Relaxed point defects in Ru4TeSe7 (Pm)

Each is one defect in a periodic cell, named by the atoms that it adds and removes. Nearby atoms may have rearranged, and its site needn't be the most stable one. Unless it was free, the lattice is the bulk crystal's, which may come from another functional.

One interstitial Ru atom (Ru17Se28Te4, charge +1, atomic moments summing to 1 μB), relaxed in r2SCAN+rVV10:
49
Lattice="-9.8864 0 -0.0892 -4.9102 7.5734 5.9862 4.9102 7.5734 -5.9862" pbc="T T T"
Te -3.938 7.56 -3.83
Te 1.018 7.551 -3.761
Ru -7.387 9.487 -3.079
Ru -7.396 5.617 -3.026
Ru -2.465 5.654 -3.009
Ru -2.501 9.542 -3.036
Se -6.056 7.542 -2.279
Se -6.004 11.364 -2.339
Se -0.892 11.361 -2.285
Se -5.938 3.787 -2.238
Se -0.995 3.79 -2.243
Se -1.112 7.608 -2.229
Se -3.772 9.437 -0.968
Se -8.427 9.454 -0.859
Se -8.419 13.281 -0.858
Se -3.733 13.278 -0.932
Se -8.476 1.908 -0.829
Se -3.494 1.906 -0.786
Se -8.483 5.669 -0.839
Se -3.5 5.674 -0.79
Ru -2.412 11.312 -0.449
Ru -4.972 0.026 -0.06
Ru -9.881 3.79 -0.081
Ru -4.981 7.537 -0.067
Ru -0.019 7.57 -0.05
Ru -5.074 11.36 -0.116
Ru -4.904 3.789 -0.034
Ru -9.678 11.371 0.002
Se -6.366 1.917 0.706
Se -1.426 1.882 0.732
Se -6.378 5.646 0.702
Se -1.425 5.687 0.727
Se -6.404 9.424 0.715
Se -6.402 13.284 0.715
Se -1.279 9.552 0.884
Se -1.294 13.175 0.867
Se -8.834 3.786 2.131
Se -3.762 3.789 2.152
Te -8.841 7.575 2.153
Te -3.89 7.586 2.22
Se -8.737 11.358 2.231
Se -3.872 11.357 2.192
Ru -12.293 5.658 2.896
Ru -7.419 5.6 2.954
Ru -12.304 9.519 2.992
Ru -7.369 9.488 2.982
Se -10.968 7.602 3.717
Se -6.018 7.543 3.754
Ru -4.934 7.58 5.935

One interstitial Ru atom (Ru17Se28Te4, charge -1, atomic moments summing to 0.8 μB), loosely relaxed in r2SCAN+rVV10:
49
Lattice="-9.8864 0 -0.0892 -4.9102 7.5734 5.9862 4.9102 7.5734 -5.9862" pbc="T T T"
Te 1.023 7.535 -3.784
Te -3.931 7.562 -3.845
Ru -7.406 9.492 -3.098
Ru -2.494 9.515 -3.076
Ru -7.372 5.64 -3.018
Ru -2.464 5.654 -3.01
Se -6.016 11.363 -2.36
Se -6.047 7.574 -2.285
Se -5.935 3.787 -2.239
Se -1.001 3.789 -2.242
Se -1.115 7.609 -2.244
Se -1.019 11.369 -2.169
Se -3.744 9.472 -0.982
Se -3.708 13.241 -0.957
Se -8.478 5.656 -0.857
Se -8.434 9.451 -0.871
Se -8.43 13.281 -0.872
Se -8.473 1.918 -0.844
Se -3.508 1.901 -0.793
Se -3.512 5.682 -0.797
Ru -5.122 11.36 -0.151
Ru -9.884 3.782 -0.078
Ru -4.992 7.548 -0.081
Ru -0.012 7.554 -0.063
Ru -2.469 11.295 -0.074
Ru -4.917 3.791 -0.04
Ru -9.688 11.367 0.017
Se -6.348 1.91 0.706
Se -1.428 1.888 0.728
Se -6.358 5.654 0.693
Se -1.428 5.676 0.722
Se -6.398 9.442 0.709
Se -6.394 13.273 0.711
Se -1.218 9.486 0.907
Se -1.239 13.215 0.893
Se -8.81 3.791 2.119
Te -8.831 7.571 2.136
Se -3.767 11.36 2.112
Se -3.838 3.788 2.191
Te -3.887 7.597 2.197
Se -8.733 11.364 2.23
Ru -7.407 5.646 2.894
Ru -12.313 5.652 2.886
Ru -12.279 9.493 2.994
Ru -7.381 9.497 2.975
Se -10.964 7.574 3.714
Se -6.022 7.556 3.735
Ru -9.897 7.59 5.913
Ru -4.927 7.591 5.921

One interstitial Te atom (Ru16Se28Te5, charge +2), loosely relaxed in r2SCAN+rVV10:
49
Lattice="-9.8864 0 -0.0892 -4.9102 7.5734 5.9862 4.9102 7.5734 -5.9862" pbc="T T T"
Te -3.926 7.542 -3.834
Te 0.951 7.543 -3.786
Ru -2.47 5.603 -3.06
Ru -7.398 9.443 -3.105
Ru 2.445 5.588 -3.005
Ru -2.503 9.49 -3.043
Se -0.813 11.264 -2.352
Se -5.974 3.759 -2.298
Se -6.083 7.512 -2.316
Se -1.138 7.549 -2.263
Se -5.992 11.294 -2.284
Se -1.035 3.749 -2.247
Se -8.486 1.908 -0.864
Se -8.515 5.622 -0.874
Se -8.469 9.378 -0.879
Se -8.395 13.199 -0.851
Se -3.551 2.052 -0.823
Se -3.526 5.631 -0.839
Se -3.586 9.266 -0.829
Te -2.97 12.051 -0.76
Ru -5.125 0.122 -0.099
Ru -4.977 3.82 -0.059
Ru -5.022 7.461 -0.118
Ru -0.071 7.51 -0.067
Ru -9.751 11.283 -0.075
Ru -0.033 3.753 -0.01
Ru -5.062 11.155 -0.009
Se -6.447 5.634 0.649
Se -6.339 13.207 0.646
Se -1.431 1.85 0.724
Se -6.482 1.968 0.692
Se -1.456 5.621 0.716
Se -6.48 9.326 0.675
Se -1.411 9.413 0.752
Se -1.174 13.189 0.917
Se -3.802 3.75 2.134
Te -3.855 7.515 2.132
Te -8.888 7.555 2.122
Se -8.859 3.762 2.151
Se -8.786 11.313 2.172
Se -3.94 11.281 2.248
Ru -12.309 5.593 2.895
Ru -7.381 5.63 2.935
Ru -12.321 9.481 2.892
Ru -7.401 9.478 2.939
Se -5.891 7.583 3.646
Se -11.017 7.57 3.681
Se -8.103 6.887 5.076
Ru -4.891 7.536 5.923

One interstitial Te atom (Ru16Se28Te5, charge +4), loosely relaxed in r2SCAN+rVV10:
49
Lattice="-9.8864 0 -0.0892 -4.9102 7.5734 5.9862 4.9102 7.5734 -5.9862" pbc="T T T"
Se -1.794 8.32 -5.221
Te 1.132 7.509 -3.761
Te -4.033 7.563 -3.704
Ru -7.376 5.565 -3.001
Ru -2.476 5.619 -2.977
Ru -7.383 9.483 -3.002
Ru -2.467 9.789 -2.943
Se -5.863 3.766 -2.252
Se -1.031 3.77 -2.213
Se -6.068 7.562 -2.168
Te -1.089 7.615 -2.174
Se -6.011 11.321 -2.132
Se -0.82 11.337 -2.118
Se -8.679 1.882 -0.96
Se -8.459 5.647 -0.8
Se -8.41 13.225 -0.76
Se -3.536 1.864 -0.711
Se -3.433 5.715 -0.74
Se -8.383 9.436 -0.736
Se -3.452 9.487 -0.683
Se -3.407 13.065 -0.722
Ru -4.86 14.97 -0.069
Ru -0.073 3.778 0.04
Ru -4.826 3.885 0.011
Ru -9.85 7.556 -0.009
Ru -4.915 7.601 -0.016
Ru -9.805 11.316 -0.003
Ru -0.07 15.114 0.017
Ru -4.885 11.271 0.058
Se -6.325 5.756 0.74
Se -1.486 1.862 0.777
Se -6.776 3.026 0.757
Se -1.421 5.688 0.801
Se -6.348 9.428 0.793
Se -1.362 9.455 0.849
Se -6.34 13.074 0.765
Se -1.383 13.158 0.823
Se -3.77 3.777 2.248
Se -8.776 11.287 2.247
Se -9.087 3.837 2.263
Te -8.766 7.471 2.264
Te -3.873 7.529 2.276
Se -3.842 11.322 2.3
Ru -7.377 5.366 3.026
Ru -12.31 5.616 2.984
Ru -12.31 9.478 3.018
Ru -7.362 9.421 3.052
Se -10.898 7.499 3.725
Se -6.02 7.47 3.804

One interstitial Te atom (Ru16Se28Te5, charge +6), loosely relaxed in r2SCAN+rVV10:
49
Lattice="-9.8864 0 -0.0892 -4.9102 7.5734 5.9862 4.9102 7.5734 -5.9862" pbc="T T T"
Se -1.775 8.338 -5.178
Te 1.174 7.447 -3.751
Te -4.036 7.547 -3.71
Ru -7.397 5.341 -3.006
Ru -2.478 5.619 -2.98
Ru -7.38 9.441 -3.002
Ru -2.45 9.778 -2.964
Se -5.74 3.774 -2.213
Se -1.086 3.768 -2.174
Se -6.072 7.516 -2.166
Te -1.071 7.592 -2.176
Se -6.033 11.326 -2.15
Se -0.806 11.341 -2.137
Se -8.676 1.928 -0.925
Se -8.465 5.606 -0.781
Se -8.415 13.239 -0.763
Se -3.517 1.845 -0.689
Se -3.408 5.74 -0.721
Se -8.387 9.417 -0.746
Se -3.447 9.487 -0.705
Se -3.426 13.054 -0.744
Ru -4.792 3.892 0.013
Ru -9.854 7.553 -0.013
Ru -4.919 7.602 -0.012
Ru -9.797 11.315 -0.024
Ru -4.915 11.264 0.04
Ru -4.847 14.961 -0.045
Ru -0.069 15.115 0.013
Ru -0.091 3.78 0.06
Se -6.367 13.075 0.746
Se -1.485 1.85 0.781
Se -6.762 3.043 0.754
Se -1.424 5.706 0.815
Se -6.316 5.76 0.751
Se -6.38 9.414 0.771
Se -1.357 9.49 0.835
Se -1.393 13.113 0.796
Se -8.735 11.284 2.206
Se -9.09 3.83 2.264
Se -3.751 3.774 2.255
Te -8.782 7.484 2.265
Te -3.861 7.589 2.283
Se -3.997 11.319 2.252
Ru -7.376 5.368 3.017
Ru -12.308 5.663 2.993
Ru -12.279 9.69 3.03
Ru -7.363 9.418 3.056
Se -10.937 7.566 3.739
Se -6.015 7.486 3.803

One interstitial Te atom (Ru16Se28Te5, charge -2), loosely relaxed in r2SCAN+rVV10:
49
Lattice="-9.8864 0 -0.0892 -4.9102 7.5734 5.9862 4.9102 7.5734 -5.9862" pbc="T T T"
Te -3.903 7.576 -3.86
Te 1.012 7.526 -3.801
Ru -7.401 9.473 -3.101
Ru -2.484 9.503 -3.117
Ru -7.386 5.645 -2.995
Ru -2.473 5.667 -3.008
Se -6.031 11.364 -2.366
Se -6.082 7.556 -2.273
Se -0.931 11.359 -2.259
Se -5.944 3.798 -2.247
Se -1.037 3.792 -2.193
Se -1.104 7.613 -2.239
Se -3.85 9.361 -1.045
Se -3.811 13.344 -1.023
Se -8.421 9.433 -0.871
Se -8.409 13.305 -0.875
Se -3.517 1.898 -0.806
Se -8.463 1.965 -0.85
Se -8.474 5.622 -0.847
Se -3.515 5.68 -0.805
Ru -5.203 11.357 -0.163
Ru -5.038 0.063 -0.085
Ru -9.909 3.79 -0.057
Ru -4.902 3.783 -0.067
Ru -5.049 7.488 -0.079
Ru 0.035 7.505 -0.059
Te -2.458 11.347 -0.035
Ru -9.588 11.369 0.031
Se -6.353 1.947 0.693
Se -1.428 1.89 0.733
Se -6.366 5.61 0.696
Se -1.426 5.675 0.732
Se -6.417 9.414 0.706
Se -6.403 13.285 0.704
Se -1.107 9.386 0.982
Se -1.089 13.348 0.98
Se -8.806 3.774 2.118
Se -3.823 3.784 2.159
Te -8.823 7.546 2.151
Te -3.898 7.605 2.182
Se -8.714 11.357 2.236
Se -3.895 11.353 2.225
Ru -7.396 5.619 2.87
Ru -12.304 5.673 2.882
Ru -12.301 9.511 2.993
Ru -7.387 9.474 2.977
Se -6.017 7.539 3.748
Se -10.972 7.599 3.697
Ru -4.862 7.66 5.915

One interstitial Te atom (Ru16Se28Te5, charge -4), loosely relaxed in r2SCAN+rVV10:
49
Lattice="-9.8864 0 -0.0892 -4.9102 7.5734 5.9862 4.9102 7.5734 -5.9862" pbc="T T T"
Te 1.021 7.544 -3.866
Te -3.928 7.574 -3.898
Ru -2.452 9.482 -3.175
Ru -7.391 5.63 -3.097
Ru -2.472 5.678 -3.038
Ru 2.47 9.482 -3.012
Se -5.948 3.8 -2.314
Se -6.095 7.533 -2.346
Se -1.066 7.593 -2.289
Se -0.968 11.364 -2.256
Se -1.043 3.803 -2.167
Se -6.125 11.373 -2.139
Se -3.345 8.753 -0.98
Se -3.428 13.792 -0.991
Se -8.491 1.969 -0.898
Se -3.504 1.966 -0.855
Se -8.504 5.621 -0.896
Se -3.519 5.605 -0.857
Se -8.44 9.412 -0.887
Se -8.451 13.355 -0.898
Te -3.207 11.255 -0.356
Ru -5.064 0.172 -0.168
Ru -5.098 7.378 -0.177
Ru -4.921 3.777 -0.099
Ru 0.026 7.534 -0.077
Ru -9.931 3.8 -0.026
Ru -9.587 11.4 -0.023
Ru -5.583 11.356 0.198
Se -6.402 1.99 0.64
Se -6.419 5.559 0.647
Se -1.423 1.903 0.743
Se -1.415 5.675 0.75
Se -6.382 9.221 0.658
Se -6.412 13.502 0.652
Se -1.194 13.218 0.808
Se -1.15 9.533 0.853
Te -8.828 7.575 2.099
Te -3.897 7.597 2.115
Se -8.826 3.778 2.207
Se -3.866 3.789 2.176
Se -8.691 11.373 2.155
Se -3.901 11.357 2.188
Ru -7.365 5.668 2.824
Ru -12.3 9.529 2.905
Ru -7.379 9.487 2.94
Ru -2.443 5.679 2.968
Se -10.99 7.629 3.639
Se -5.995 7.571 3.704
Ru -4.905 7.631 5.897

One interstitial Te atom (Ru16Se28Te5, charge +1, atomic moments summing to 0.9 μB), loosely relaxed in r2SCAN+rVV10:
49
Lattice="-9.8864 0 -0.0892 -4.9102 7.5734 5.9862 4.9102 7.5734 -5.9862" pbc="T T T"
Te -3.927 7.536 -3.845
Te 0.958 7.527 -3.803
Ru -7.437 5.589 -3.067
Ru -2.462 5.605 -3.062
Ru -7.396 9.428 -3.113
Ru -2.518 9.491 -3.036
Se -1.035 3.744 -2.25
Se -5.974 3.758 -2.292
Se -6.077 7.508 -2.311
Se -1.134 7.557 -2.268
Se -5.99 11.285 -2.28
Se -0.831 11.285 -2.344
Se -8.491 1.911 -0.867
Se -8.52 5.617 -0.871
Se -8.463 9.367 -0.886
Se -8.399 13.188 -0.853
Se -3.564 2.053 -0.829
Se -3.524 5.629 -0.843
Se -3.588 9.277 -0.819
Te -2.954 12.085 -0.737
Ru -5.154 0.145 -0.093
Ru -4.976 3.821 -0.056
Ru -5.012 7.461 -0.117
Ru -0.067 7.505 -0.072
Ru -9.728 11.255 -0.053
Ru -0.043 3.75 -0.01
Ru -5.059 11.168 -0.005
Se -6.443 5.633 0.641
Se -6.336 13.219 0.642
Se -1.433 1.842 0.717
Se -6.489 1.978 0.706
Se -1.457 5.623 0.715
Se -6.473 9.323 0.677
Se -1.4 9.409 0.753
Se -1.159 13.158 0.93
Se -3.805 3.74 2.146
Se -8.862 3.767 2.148
Te -3.856 7.511 2.139
Te -8.892 7.55 2.121
Se -8.771 11.313 2.168
Se -3.934 11.294 2.247
Ru -12.3 5.589 2.896
Ru -7.386 5.634 2.889
Ru -12.326 9.486 2.89
Ru -7.403 9.477 2.939
Se -5.901 7.573 3.648
Se -11.023 7.578 3.682
Se -8.127 6.908 5.048
Ru -4.887 7.537 5.916

One interstitial Te atom (Ru16Se28Te5, charge -1, atomic moments summing to 0.8 μB), loosely relaxed in r2SCAN+rVV10:
49
Lattice="-9.8864 0 -0.0892 -4.9102 7.5734 5.9862 4.9102 7.5734 -5.9862" pbc="T T T"
Te -3.904 7.574 -3.857
Te 1.011 7.526 -3.793
Ru -7.406 9.479 -3.098
Ru -2.489 9.506 -3.12
Ru -7.38 5.643 -2.994
Ru -2.464 5.66 -3.011
Se -6.025 11.36 -2.358
Se -6.079 7.559 -2.273
Se -0.923 11.369 -2.286
Se -5.941 3.793 -2.241
Se -1.041 3.789 -2.196
Se -1.104 7.613 -2.245
Se -3.833 9.353 -1.042
Se -3.802 13.347 -1.035
Se -8.422 9.44 -0.866
Se -8.409 13.306 -0.874
Se -3.511 1.903 -0.8
Se -8.46 1.951 -0.839
Se -8.473 5.631 -0.847
Se -3.515 5.676 -0.805
Ru -5.022 0.06 -0.083
Ru -9.9 3.793 -0.067
Ru -4.908 3.78 -0.058
Ru -5.041 7.49 -0.08
Ru 0.024 7.512 -0.065
Ru -5.171 11.355 -0.149
Te -2.466 11.329 -0.041
Ru -9.617 11.379 0.019
Se -6.352 1.938 0.695
Se -1.428 1.892 0.734
Se -6.37 5.618 0.69
Se -1.428 5.675 0.725
Se -6.416 9.414 0.702
Se -6.402 13.287 0.698
Se -1.111 9.386 0.993
Se -1.124 13.344 0.966
Se -8.809 3.778 2.113
Te -8.827 7.552 2.147
Se -3.818 3.786 2.163
Te -3.897 7.597 2.187
Se -8.719 11.363 2.228
Se -3.905 11.349 2.261
Ru -7.398 5.623 2.869
Ru -12.299 5.665 2.884
Ru -12.302 9.509 3.001
Ru -7.386 9.484 2.975
Se -6.014 7.547 3.739
Se -10.965 7.598 3.697
Ru -4.88 7.647 5.92

One interstitial Se atom (Ru16Se29Te4, charge +2), relaxed in r2SCAN+rVV10:
49
Lattice="-9.8864 0 -0.0892 -4.9102 7.5734 5.9862 4.9102 7.5734 -5.9862" pbc="T T T"
Te -3.948 7.47 -3.872
Te 0.965 7.519 -3.784
Ru -7.422 9.444 -3.082
Ru 2.411 5.538 -3.024
Ru -2.487 5.589 -3.044
Ru -2.453 9.52 -2.982
Se -0.819 11.403 -2.378
Se -5.973 3.742 -2.292
Se -6.179 7.389 -2.347
Se -6.018 11.395 -2.333
Se -1.04 3.735 -2.239
Se -1.129 7.54 -2.229
Se -4.37 9.181 -1.376
Se -8.494 5.586 -0.859
Se -8.457 13.235 -0.883
Se -8.497 1.868 -0.848
Se -3.531 1.85 -0.807
Se -3.549 5.591 -0.823
Se -8.442 9.44 -0.85
Se -3.558 13.306 -0.834
Se -2.623 10.519 -0.641
Ru -4.946 3.707 -0.059
Ru -5.095 7.383 -0.114
Ru -9.785 11.351 -0.074
Ru -4.981 11.359 -0.075
Ru -0.027 3.734 -0.006
Ru -0.031 7.501 -0.048
Se -6.416 1.847 0.688
Se -1.46 1.841 0.725
Se -6.439 5.534 0.686
Se -1.454 5.629 0.706
Se -6.44 9.397 0.71
Se -6.401 13.208 0.685
Se -1.444 13.213 0.727
Se -1.231 9.359 0.919
Se -3.797 3.738 2.129
Se -8.839 3.784 2.142
Te -3.927 7.546 2.139
Te -8.853 7.505 2.174
Se -8.81 11.317 2.18
Se -3.936 11.276 2.232
Ru -7.389 5.596 2.931
Ru -12.336 9.46 2.944
Ru -2.442 5.625 2.959
Ru -7.404 9.458 2.961
Se -10.978 7.534 3.695
Se -6.015 7.532 3.714
Ru -9.924 7.544 5.897
Ru -4.946 7.543 5.924

One interstitial Se atom (Ru16Se29Te4, charge +4), loosely relaxed in r2SCAN+rVV10:
49
Lattice="-9.8864 0 -0.0892 -4.9102 7.5734 5.9862 4.9102 7.5734 -5.9862" pbc="T T T"
Te -3.981 7.64 -3.859
Te 1.062 7.656 -3.847
Ru -7.408 5.719 -3.093
Ru -7.399 9.781 -3.087
Ru -2.503 5.667 -3.023
Ru -2.482 9.55 -3.048
Se -6.01 3.81 -2.314
Se -0.859 3.774 -2.327
Se -6.139 7.704 -2.312
Se -0.989 7.662 -2.334
Se -5.834 11.406 -2.255
Se -1.069 11.398 -2.215
Se -8.462 1.881 -0.883
Se -8.411 5.714 -0.86
Se -3.215 6.893 -0.907
Se -8.502 13.234 -0.855
Se -3.567 1.811 -0.833
Se -3.091 4.613 -0.814
Se -8.478 9.586 -0.836
Se -3.52 9.676 -0.8
Se -3.495 13.303 -0.813
Ru -5.041 3.691 -0.056
Ru -9.778 3.799 -0.1
Ru -0.006 7.59 -0.061
Ru -5.123 7.769 -0.109
Ru -0.031 11.399 0.006
Ru -4.951 11.472 -0.042
Se -6.365 5.729 0.622
Se -6.477 1.847 0.652
Se -1.42 1.969 0.717
Se -1.438 9.487 0.725
Se -6.461 9.623 0.712
Se -6.438 13.285 0.682
Se -1.453 13.287 0.721
Se -1.219 5.618 0.856
Se -8.743 3.818 2.137
Te -8.842 7.6 2.146
Se -4.067 3.783 2.181
Te -3.93 7.559 2.207
Se -8.876 11.387 2.164
Se -3.818 11.397 2.177
Ru -7.377 5.676 2.926
Ru -12.318 9.479 2.881
Ru -7.41 9.554 2.948
Ru -2.475 5.44 2.951
Se -10.995 7.54 3.669
Se -6.034 7.609 3.726
Ru -9.929 7.559 5.872
Ru -4.971 7.594 5.924

One interstitial Se atom (Ru16Se29Te4, charge -2), loosely relaxed in r2SCAN+rVV10:
49
Lattice="-9.8864 0 -0.0892 -4.9102 7.5734 5.9862 4.9102 7.5734 -5.9862" pbc="T T T"
Te 1.038 7.602 -3.784
Te -3.931 7.675 -3.817
Ru -7.407 9.562 -3.053
Ru -7.425 5.647 -3.037
Ru -2.437 5.716 -2.994
Ru -2.473 9.649 -2.83
Se -6.046 7.616 -2.261
Se -5.923 3.832 -2.229
Se -1.053 3.846 -2.218
Se -1.088 7.679 -2.239
Se -5.957 11.425 -2.227
Se -0.963 11.44 -2.15
Se -8.792 1.949 -1.015
Se -3.573 1.945 -0.756
Se -8.485 5.702 -0.841
Se -3.453 5.802 -0.789
Se -8.431 9.533 -0.832
Se -3.39 13.143 -0.783
Se -8.495 13.329 -0.828
Se -3.488 9.485 -0.711
Ru 0.009 7.627 -0.05
Ru -4.763 14.994 -0.135
Ru -0.112 3.866 0.002
Ru -4.796 3.954 0.034
Ru -4.962 7.648 -0.047
Ru -4.88 11.319 0.014
Ru -9.826 11.389 -0.025
Se -6.874 0.645 0.224
Se -1.494 1.944 0.746
Se -6.331 5.786 0.72
Se -6.37 9.506 0.749
Se -1.414 5.773 0.764
Se -1.375 9.512 0.79
Se -6.262 13.148 0.78
Se -1.399 13.21 0.803
Se -6.643 2.831 0.91
Te -8.799 7.592 2.14
Se -8.903 3.846 2.24
Se -3.803 3.855 2.248
Te -3.9 7.62 2.231
Se -8.793 11.429 2.214
Se -3.849 11.374 2.247
Ru -12.337 5.707 2.931
Ru -12.32 9.547 2.907
Ru -7.346 5.662 2.955
Ru -7.392 9.562 2.996
Se -10.893 7.591 3.659
Se -6.075 7.598 3.754
Ru -5.12 7.573 5.937

One interstitial Se atom (Ru16Se29Te4, charge -1, atomic moments summing to 0.8 μB), loosely relaxed in r2SCAN+rVV10:
49
Lattice="-9.8864 0 -0.0892 -4.9102 7.5734 5.9862 4.9102 7.5734 -5.9862" pbc="T T T"
Te 1.024 7.592 -3.79
Te -3.959 7.66 -3.794
Ru -7.417 9.551 -3.058
Ru -7.425 5.641 -3.042
Ru -2.436 5.714 -3.006
Ru -2.477 9.636 -2.813
Se -6.062 7.611 -2.255
Se -5.922 3.825 -2.234
Se -1.032 3.838 -2.23
Se -1.088 7.673 -2.238
Se -5.96 11.406 -2.233
Se -0.964 11.434 -2.144
Se -8.757 1.902 -1.031
Se -3.562 1.959 -0.756
Se -8.473 5.688 -0.837
Se -3.44 5.8 -0.8
Se -8.431 9.532 -0.831
Se -3.414 13.162 -0.782
Se -8.475 13.295 -0.827
Se -3.493 9.493 -0.704
Ru 0.02 7.618 -0.051
Ru -4.959 7.655 -0.051
Ru -0.072 3.834 0.009
Ru -4.783 3.972 0.024
Ru -4.897 11.335 0.011
Ru -9.833 11.385 -0.025
Se -6.872 0.765 0.318
Se -1.488 1.919 0.744
Se -6.333 5.805 0.719
Se -6.371 9.508 0.746
Se -6.301 13.157 0.744
Se -1.405 5.756 0.753
Se -1.375 9.503 0.784
Se -1.412 13.215 0.795
Se -6.636 2.931 0.953
Te -8.796 7.591 2.14
Se -8.913 3.846 2.249
Se -3.797 3.858 2.248
Te -3.893 7.602 2.223
Se -8.796 11.426 2.215
Se -3.85 11.377 2.237
Ru -12.321 5.694 2.933
Ru -12.322 9.537 2.896
Ru -7.35 5.666 2.966
Ru -7.393 9.557 2.997
Se -10.893 7.59 3.634
Se -6.062 7.595 3.75
Ru -9.741 7.447 5.832
Ru -5.093 7.557 5.939

Ru in place of one Te atom (Ru17Se28Te3, charge +2), loosely relaxed in r2SCAN+rVV10:
48
Lattice="-9.8864 0 -0.0892 -4.9102 7.5734 5.9862 4.9102 7.5734 -5.9862" pbc="T T T"
Ru -4.829 7.578 -5.915
Te 1.043 7.571 -3.808
Ru -3.952 7.588 -3.728
Ru -7.372 5.627 -3.105
Ru -2.58 5.743 -3.12
Ru -2.547 9.394 -3.123
Ru -7.376 9.535 -3.097
Se -5.909 7.566 -2.387
Se -5.921 3.781 -2.311
Se -0.983 3.832 -2.256
Se -1.112 7.565 -2.294
Se -0.985 11.324 -2.269
Se -5.904 11.361 -2.308
Se -8.422 5.686 -0.867
Se -8.424 9.468 -0.869
Se -8.401 13.208 -0.865
Se -8.399 1.932 -0.847
Se -3.478 1.902 -0.825
Se -3.504 5.653 -0.808
Se -3.496 9.487 -0.807
Se -3.468 13.258 -0.821
Ru -9.847 3.8 -0.104
Ru -4.902 3.771 -0.054
Ru -4.942 7.57 -0.09
Ru -0.022 7.568 -0.074
Ru -9.853 11.352 -0.122
Ru -4.893 11.379 -0.056
Se -6.356 1.875 0.647
Se -6.373 13.264 0.646
Se -1.362 1.927 0.746
Se -6.36 5.667 0.667
Se -1.415 5.665 0.706
Se -6.352 9.488 0.674
Se -1.417 9.471 0.707
Se -1.381 13.22 0.743
Se -8.807 3.774 2.14
Te -8.807 7.575 2.132
Se -8.833 11.381 2.137
Se -3.861 3.766 2.197
Te -3.902 7.564 2.217
Se -3.854 11.381 2.205
Ru -12.316 5.615 2.884
Ru -7.352 5.616 2.945
Ru -12.317 9.514 2.887
Ru -7.353 9.555 2.943
Se -10.93 7.574 3.65
Se -5.999 7.584 3.78
Ru -9.851 7.575 5.86

Ru in place of one Te atom (Ru17Se28Te3, charge +4), loosely relaxed in r2SCAN+rVV10:
48
Lattice="-9.8864 0 -0.0892 -4.9102 7.5734 5.9862 4.9102 7.5734 -5.9862" pbc="T T T"
Ru -4.805 7.579 -5.882
Te 1.076 7.508 -3.802
Ru -3.957 7.587 -3.721
Ru -7.407 5.378 -3.108
Ru -2.57 5.765 -3.124
Ru -2.532 9.407 -3.122
Ru -7.367 9.475 -3.095
Se -5.936 7.497 -2.384
Se -5.792 3.773 -2.261
Se -1.095 7.56 -2.298
Se -0.964 11.329 -2.285
Se -5.935 11.372 -2.336
Se -1.036 3.826 -2.221
Se -8.429 5.641 -0.851
Se -8.425 9.454 -0.879
Se -8.404 13.224 -0.877
Se -3.45 1.882 -0.808
Se -8.387 1.974 -0.815
Se -3.473 5.681 -0.788
Se -3.506 9.493 -0.825
Se -3.486 13.248 -0.835
Ru -9.858 3.796 -0.086
Ru -4.865 3.772 -0.054
Ru -4.944 7.574 -0.1
Ru -0.022 7.57 -0.078
Ru -9.843 11.356 -0.139
Ru -4.934 11.377 -0.074
Se -6.389 9.471 0.646
Se -6.392 13.281 0.624
Se -6.333 1.888 0.668
Se -1.36 1.912 0.748
Se -6.35 5.662 0.679
Se -1.414 5.685 0.712
Se -1.418 9.514 0.687
Se -1.39 13.171 0.73
Te -8.816 7.583 2.131
Se -8.779 11.384 2.104
Se -4.018 11.371 2.146
Se -8.821 3.772 2.152
Se -3.828 3.759 2.212
Te -3.898 7.628 2.22
Ru -7.356 5.613 2.94
Ru -12.317 5.679 2.884
Ru -7.355 9.544 2.946
Ru -12.296 9.736 2.904
Se -10.957 7.634 3.652
Se -5.996 7.589 3.776
Ru -9.847 7.577 5.866

Ru in place of one Te atom (Ru17Se28Te3, charge -2), loosely relaxed in r2SCAN+rVV10:
48
Lattice="-9.8864 0 -0.0892 -4.9102 7.5734 5.9862 4.9102 7.5734 -5.9862" pbc="T T T"
Ru 4.883 7.569 -5.978
Ru -3.895 7.585 -3.77
Te 1.023 7.566 -3.776
Ru -7.399 5.627 -3.083
Ru -7.403 9.515 -3.076
Ru -2.547 5.679 -3.04
Ru -2.524 9.468 -3.047
Se -5.847 7.569 -2.458
Se -5.96 3.773 -2.289
Se -1.163 7.571 -2.272
Se -5.953 11.364 -2.291
Se -1.032 3.801 -2.243
Se -1.015 11.351 -2.249
Se -8.456 5.682 -0.867
Se -8.453 9.466 -0.868
Se -8.463 1.894 -0.833
Se -3.503 1.91 -0.795
Se -3.551 5.66 -0.824
Se -3.544 9.479 -0.818
Se -3.504 13.244 -0.799
Se -8.454 13.254 -0.836
Ru -9.868 3.792 -0.082
Ru -4.962 7.565 -0.096
Ru -0.051 7.572 -0.066
Ru -9.876 11.353 -0.093
Ru -4.939 3.774 -0.048
Ru -4.937 11.362 -0.04
Se -6.384 1.873 0.698
Se -6.373 5.673 0.681
Se -1.438 5.661 0.723
Se -6.374 9.469 0.685
Se -1.441 9.481 0.727
Se -6.396 13.268 0.68
Se -1.372 1.89 0.77
Se -1.38 13.251 0.771
Te -8.848 7.566 2.138
Se -8.809 3.779 2.157
Se -3.86 3.787 2.218
Te -3.917 7.562 2.194
Se -8.832 11.379 2.16
Se -3.873 11.359 2.215
Ru -12.323 5.64 2.908
Ru -12.323 9.5 2.904
Ru -7.398 9.52 2.945
Ru -7.391 5.634 2.951
Se -10.96 7.58 3.695
Se -6.025 7.589 3.757
Ru -9.874 7.574 5.895
